Relaxed structures: P63mc ZnO(10-10) on R-3 CaSnO3(01-12)

4 cells of ZnO(10-10) on 2 of CaSnO3(01-12), with [1-21-3] along [01-1-1]; the film is strained by +2.5% and −4.2% in the plane and +1.1% along its normal. The learned potential PET-MAD placed the film on the substrate, for up to three pairs of terminations. DFT then relaxed up to 6 Å on each side of the interface, with the rest of the substrate held and the rest of the film rigid, and the same atoms of each slab alone.

The interface (20 Ca, 124 O, 20 Sn and 64 Zn atoms), relaxed in r2SCAN+rVV10:
228
Lattice="0 5.9958 0 -11.0071 0 0 0 0 56" pbc="T T F"
O -10.389 4.533 7.4
O -4.886 4.533 7.4
O -9.319 1.416 7.675
O -3.816 1.416 7.675
Ca -8.402 3.558 7.681
Ca -2.899 3.558 7.681
Sn -10.964 0.306 8.051
Sn -5.46 0.306 8.051
O -6.665 1.908 8.475
O -1.162 1.908 8.475
O -7.205 5.287 8.734
O -1.701 5.287 8.734
Sn -8.279 0.902 9.433
Sn -2.775 0.902 9.433
Ca -5.545 3.626 9.547
Ca -0.041 3.626 9.547
O -10.053 5.937 9.862
O -4.55 5.937 9.862
O -8.903 2.862 9.983
O -3.399 2.862 9.983
O -7.576 0.979 11.37
O -2.072 0.979 11.37
O -6.46 3.858 11.65
O -0.956 3.858 11.65
Ca -5.524 0.103 11.853
Ca -0.021 0.103 11.853
Sn -8.258 2.901 11.931
Sn -2.754 2.901 11.931
O -9.379 4.468 12.628
O -3.876 4.468 12.628
O -9.883 1.834 12.803
O -4.379 1.834 12.803
Sn -5.504 3.411 13.49
Sn 0 3.411 13.49
Ca -8.255 0.2 13.623
Ca -2.752 0.2 13.623
O -7.294 2.445 13.782
O -1.79 2.445 13.782
O -6.17 5.351 14.04
O -0.666 5.351 14.04
O -10.341 3.477 15.433
O -4.838 3.477 15.433
O -9.217 0.387 15.691
O -3.713 0.387 15.691
Ca -8.255 2.633 15.85
Ca -2.752 2.633 15.85
Sn -5.504 5.417 15.983
Sn 0 5.417 15.983
O -6.628 0.999 16.67
O -1.124 0.999 16.67
O -7.131 4.36 16.845
O -1.628 4.36 16.845
Sn -8.255 5.937 17.532
Sn -2.752 5.937 17.532
Ca -5.504 2.726 17.665
Ca 0 2.726 17.665
O -10.046 4.971 17.824
O -4.542 4.971 17.824
O -8.921 1.881 18.082
O -3.418 1.881 18.082
O -7.589 0.007 19.475
O -2.086 0.007 19.475
O -6.465 2.913 19.733
O -0.962 2.913 19.733
Ca -5.504 5.158 19.892
Ca 0 5.158 19.892
Sn -8.255 1.947 20.025
Sn -2.752 1.947 20.025
O -9.379 3.524 20.712
O -3.876 3.524 20.712
O -9.883 0.89 20.887
O -4.379 0.89 20.887
Sn -5.486 2.451 21.553
Sn -0.022 2.465 21.619
Ca -8.229 5.224 21.666
Ca -2.734 5.272 21.678
O -7.292 1.497 21.83
O -1.795 1.494 21.883
O -6.136 4.402 22.025
O -0.76 4.325 22.275
O -4.734 2.564 23.439
O -10.466 2.475 23.641
O -9.389 5.379 23.654
O -3.545 5.482 23.734
Ca -8.347 1.621 23.789
Sn -5.349 4.533 23.893
Ca -2.643 1.744 24.087
Sn -0.132 4.39 24.258
O -6.6 0.037 24.399
O -7.164 3.352 24.62
O -1.122 0.029 25.016
Sn -8.188 4.905 25.215
O -1.645 3.409 25.494
Ca -5.676 1.97 25.643
O -4.641 4.092 25.726
Sn -2.918 5.143 25.757
O -9.876 3.976 25.947
O -8.458 0.612 26.118
O -3.676 0.997 26.169
Ca -10.542 1.617 26.189
Zn -1.98 3.018 27.746
Zn -10.166 4.602 27.848
O -2.926 4.721 27.797
O -0.163 0.3 27.909
O -5.734 2.792 27.889
Zn -7.667 0.507 28.011
Zn -4.467 1.277 28.016
O -8.748 2.085 28.12
Zn -4.785 4.337 28.554
O -5.823 0.047 28.686
O -0.318 3.271 28.721
Zn -1.823 0.009 28.832
Zn -7.396 3.221 28.829
O -8.466 4.885 28.792
O -2.823 1.709 28.89
Zn -10.29 1.604 29.099
O -4.376 3.976 30.528
Zn -6.061 0.745 30.57
Zn -0.567 3.786 30.64
Zn -3.322 2.334 30.685
O -7.082 2.434 30.655
Zn -8.806 5.281 30.689
O -1.631 5.422 30.677
O -9.887 0.914 30.828
O -4.381 0.954 31.599
Zn -8.759 2.294 31.634
O -1.615 2.46 31.633
Zn -6.019 3.769 31.605
O -9.874 3.924 31.612
Zn -3.354 5.266 31.603
O -7.09 5.433 31.628
Zn -0.624 0.772 31.671
Zn -7.434 0.018 33.475
O -0.237 0.184 33.465
Zn -4.683 1.517 33.475
O -8.492 1.683 33.465
Zn -1.931 3.016 33.475
O -5.74 3.182 33.465
Zn -10.186 4.515 33.475
O -2.988 4.681 33.465
Zn -1.931 0.018 34.448
Zn -10.186 1.517 34.448
Zn -7.435 3.016 34.448
Zn -4.683 4.515 34.448
O -5.739 0.185 34.458
O -2.988 1.684 34.458
O -0.236 3.183 34.458
O -8.491 4.682 34.458
Zn -6.059 0.768 36.306
O -9.868 0.934 36.296
Zn -3.307 2.267 36.306
O -7.116 2.433 36.296
Zn -0.555 3.766 36.306
O -4.364 3.932 36.296
Zn -8.81 5.264 36.306
O -1.612 5.431 36.296
Zn -0.555 0.768 37.279
O -4.364 0.935 37.289
Zn -8.81 2.267 37.279
O -1.612 2.434 37.289
Zn -6.059 3.766 37.279
O -9.867 3.933 37.289
Zn -3.307 5.264 37.279
O -7.115 5.431 37.289
Zn -7.434 0.018 39.137
O -0.237 0.184 39.127
Zn -4.683 1.517 39.137
O -8.492 1.683 39.127
Zn -1.931 3.016 39.137
O -5.74 3.182 39.127
Zn -10.186 4.515 39.137
O -2.988 4.681 39.127
Zn -1.931 0.018 40.11
O -5.739 0.185 40.12
Zn -10.186 1.517 40.11
O -2.988 1.684 40.12
Zn -7.435 3.016 40.11
O -0.236 3.183 40.12
Zn -4.683 4.515 40.11
O -8.491 4.682 40.12
Zn -6.059 0.768 41.968
O -9.868 0.934 41.958
Zn -3.307 2.267 41.968
O -7.116 2.433 41.958
Zn -0.555 3.766 41.968
O -4.364 3.932 41.958
Zn -8.81 5.264 41.968
O -1.612 5.431 41.958
Zn -0.555 0.768 42.941
Zn -8.81 2.267 42.941
Zn -6.059 3.766 42.941
Zn -3.307 5.264 42.941
O -4.364 0.935 42.952
O -1.612 2.434 42.952
O -9.867 3.933 42.952
O -7.115 5.431 42.952
Zn -7.426 -0.001 44.818
O -0.232 0.168 44.775
Zn -4.674 1.498 44.818
O -8.488 1.667 44.775
Zn -1.922 2.997 44.818
O -5.736 3.166 44.775
Zn -10.178 4.496 44.818
O -2.984 4.665 44.775
Zn -1.941 0.03 45.702
Zn -10.196 1.529 45.702
Zn -7.444 3.028 45.702
Zn -4.693 4.527 45.702
O -5.74 0.182 45.798
O -2.988 1.681 45.798
O -0.236 3.18 45.798
O -8.492 4.679 45.798
O -9.867 0.921 47.587
O -7.115 2.42 47.587
O -4.363 3.919 47.587
O -1.612 5.418 47.587
Zn -6.058 0.77 47.733
Zn -3.307 2.269 47.733
Zn -0.555 3.768 47.733
Zn -8.81 5.267 47.733
Zn -0.644 0.939 48.245
Zn -8.9 2.438 48.245
Zn -6.148 3.937 48.245
Zn -3.396 5.436 48.245
O -4.375 0.946 48.596
O -1.623 2.444 48.596
O -9.879 3.943 48.596
O -7.127 5.442 48.596

The strained slab of P63mc ZnO(10-10) alone (64 O and 64 Zn atoms), relaxed in r2SCAN+rVV10:
128
Lattice="0 5.9958 0 -11.0071 0 0 0 0 34.56" pbc="T T F"
O -0.247 0.206 6.894
O -8.503 1.705 6.896
O -5.751 3.203 6.894
O -2.999 4.703 6.895
Zn -7.528 0.197 7.244
Zn -4.776 1.696 7.244
Zn -2.024 3.195 7.245
Zn -10.279 4.694 7.244
Zn -1.929 0.028 7.758
Zn -10.184 1.528 7.759
Zn -7.432 3.026 7.758
Zn -4.681 4.524 7.758
O -5.742 0.176 7.899
O -2.99 1.674 7.899
O -0.238 3.174 7.9
O -8.493 4.672 7.899
O -9.868 0.93 9.692
O -7.115 2.429 9.692
O -4.364 3.928 9.691
O -1.611 5.427 9.691
Zn -6.066 0.778 9.785
Zn -3.314 2.277 9.784
Zn -0.563 3.776 9.783
Zn -8.818 5.275 9.784
Zn -0.545 0.746 10.669
O -4.357 0.916 10.711
Zn -8.801 2.245 10.669
O -1.605 2.415 10.712
Zn -6.049 3.744 10.67
O -9.861 3.914 10.71
Zn -3.297 5.243 10.669
O -7.109 5.413 10.712
Zn -7.435 0.014 12.545
O -0.237 0.18 12.534
Zn -4.683 1.513 12.545
O -8.492 1.679 12.534
Zn -1.932 3.011 12.545
O -5.741 3.178 12.534
Zn -10.187 4.51 12.545
O -2.989 4.677 12.534
Zn -1.932 0.013 13.518
O -5.74 0.181 13.528
Zn -10.187 1.513 13.518
O -2.988 1.679 13.528
Zn -7.435 3.011 13.518
O -0.237 3.179 13.528
Zn -4.683 4.51 13.518
O -8.492 4.677 13.528
Zn -6.059 0.763 15.376
O -9.868 0.929 15.366
Zn -3.307 2.262 15.376
O -7.117 2.428 15.366
Zn -0.556 3.761 15.376
O -4.365 3.927 15.366
Zn -8.811 5.26 15.376
O -1.613 5.426 15.366
Zn -0.556 0.763 16.349
Zn -8.811 2.262 16.349
Zn -6.059 3.761 16.349
Zn -3.307 5.26 16.349
O -4.364 0.93 16.359
O -1.612 2.429 16.359
O -9.868 3.928 16.359
O -7.116 5.427 16.359
Zn -7.435 0.014 18.207
O -0.237 0.18 18.197
Zn -4.683 1.513 18.207
O -8.492 1.679 18.197
Zn -1.932 3.011 18.207
O -5.741 3.178 18.197
Zn -10.187 4.51 18.207
O -2.989 4.677 18.197
Zn -1.932 0.013 19.18
O -5.74 0.181 19.19
Zn -10.187 1.513 19.18
O -2.988 1.679 19.19
Zn -7.435 3.011 19.18
O -0.237 3.179 19.19
Zn -4.683 4.51 19.18
O -8.492 4.677 19.19
Zn -6.059 0.763 21.038
O -9.868 0.929 21.028
Zn -3.307 2.262 21.038
O -7.117 2.428 21.028
Zn -0.556 3.761 21.038
O -4.365 3.927 21.028
Zn -8.811 5.26 21.038
O -1.613 5.426 21.028
Zn -0.556 0.763 22.011
O -4.364 0.93 22.021
Zn -8.811 2.262 22.011
O -1.612 2.429 22.021
Zn -6.059 3.761 22.011
O -9.868 3.928 22.021
Zn -3.307 5.26 22.011
O -7.116 5.427 22.021
O -0.233 0.163 23.845
O -8.488 1.662 23.845
O -5.737 3.161 23.845
O -2.985 4.66 23.845
Zn -4.675 1.494 23.888
Zn -1.923 2.993 23.888
Zn -10.178 4.492 23.888
Zn -7.426 5.991 23.888
Zn -1.941 0.025 24.772
Zn -10.197 1.524 24.772
Zn -7.445 3.023 24.772
Zn -4.693 4.522 24.772
O -5.74 0.178 24.868
O -2.989 1.677 24.868
O -0.237 3.176 24.868
O -8.492 4.675 24.868
O -9.868 0.916 26.657
O -7.116 2.415 26.657
O -4.364 3.914 26.657
O -1.612 5.413 26.657
Zn -6.059 0.765 26.803
Zn -3.307 2.264 26.803
Zn -0.555 3.763 26.803
Zn -8.811 5.262 26.803
Zn -0.645 0.934 27.314
Zn -8.9 2.433 27.314
Zn -6.149 3.932 27.314
Zn -3.397 5.431 27.314
O -4.375 0.941 27.666
O -1.624 2.44 27.666
O -9.879 3.939 27.666
O -7.127 5.438 27.666
